Relaxed point defects in Lu2CCl2 (R-3m)

Each is one defect in a periodic cell, named by the atoms that it adds and removes. Nearby atoms may have rearranged, and its site needn't be the most stable one. Unless it was free, the lattice is the bulk crystal's, which may come from another functional.

Lu in place of one C atom (C9Cl20Lu21, charge +7), relaxed in r2SCAN+rVV10:
50
Lattice="8.9437 -3.0982 0 -3.5775 2.0654 -9.0325 0 12.3927 0" pbc="T T T"
C 0.015 2.049 -8.992
C -3.541 8.241 -8.953
C 0.025 8.229 -8.972
C 3.664 8.313 -8.971
C -1.759 11.378 -9.021
C 3.621 2.007 -8.892
C -1.806 5.069 -8.945
C 1.835 5.155 -8.941
C 1.845 11.337 -8.917
Lu -1.625 13.326 -7.822
Lu 5.394 7.17 -7.682
Lu -0.045 10.227 -7.691
Lu 1.852 1.063 -7.604
Lu 0.063 4.148 -7.637
Lu 1.767 7.174 -7.589
Lu -1.742 7.262 -7.594
Lu 5.374 1.306 -7.48
Lu 3.603 4.221 -7.544
Lu 3.342 10.198 -7.52
Cl 3.681 -0.075 -5.955
Cl 5.405 9.322 -5.972
Cl -1.782 3.063 -5.947
Cl 1.791 3.071 -5.903
Cl 0.001 6.153 -5.918
Cl 3.619 6.28 -5.908
Cl -1.779 9.335 -5.922
Cl 1.687 9.268 -5.864
Cl 0.028 12.349 -5.926
Cl 5.404 3.206 -5.827
Lu -1.752 13.404 -4.439
Cl 0.033 8.113 -3.056
Cl 5.411 -1.032 -2.957
Cl 7.214 1.982 -2.96
Cl 3.752 2.05 -3.018
Cl 1.821 5.041 -2.973
Cl 5.437 5.168 -2.96
Cl 3.646 8.25 -2.977
Cl 0.031 1.994 -2.91
Cl 7.221 8.257 -2.935
Cl 1.758 11.391 -2.925
Lu 2.097 1.121 -1.362
Lu 0.065 10.011 -1.402
Lu 3.668 4.142 -1.291
Lu 7.182 4.055 -1.287
Lu 1.833 7.099 -1.337
Lu 3.589 10.26 -1.275
Lu 5.482 1.091 -1.189
Lu 0.045 4.152 -1.2
Lu 5.373 7.176 -1.243
Lu 7.062 -2.007 -1.059
